Relaxed surfaces of Bi2In3O8 (C2/m)

Miller indices refer to the conventional cell with roughly a = 11.6 Å, b = 6.6 Å, c = 5.5 Å, beta = 111.6°. A slab's termination, or an adsorbate's site, needn't be the most stable one. Unless it was free, the lattice is the bulk crystal's, which may come from another functional.

A (100) slab (4 Bi, 6 In and 16 O atoms), relaxed in r2SCAN:
26
Lattice="5.4498 0 0 0 6.4954 0 0 0 24.3763" pbc="T T F"
Bi 3.319 0 7.429
O 5.161 0 8.391
O 2.481 1.6 8.447
O 2.481 4.896 8.447
O 5.151 3.248 8.525
In 0.616 1.592 9.494
In 0.616 4.903 9.494
In 3.339 3.248 9.555
O 1.469 0 10.725
O 1.463 3.248 10.704
O 4.338 1.759 10.9
O 4.338 4.736 10.9
Bi 3.304 0 11.875
Bi 5.409 3.248 12.502
O 4.375 1.488 13.476
O 4.375 5.007 13.476
O 1.801 0 13.672
O 1.794 3.248 13.651
In 5.374 0 14.822
In 2.647 1.656 14.882
In 2.647 4.84 14.882
O 3.562 0 15.851
O 0.782 1.648 15.93
O 0.782 4.847 15.93
O 3.552 3.248 15.986
Bi 5.393 3.248 16.948
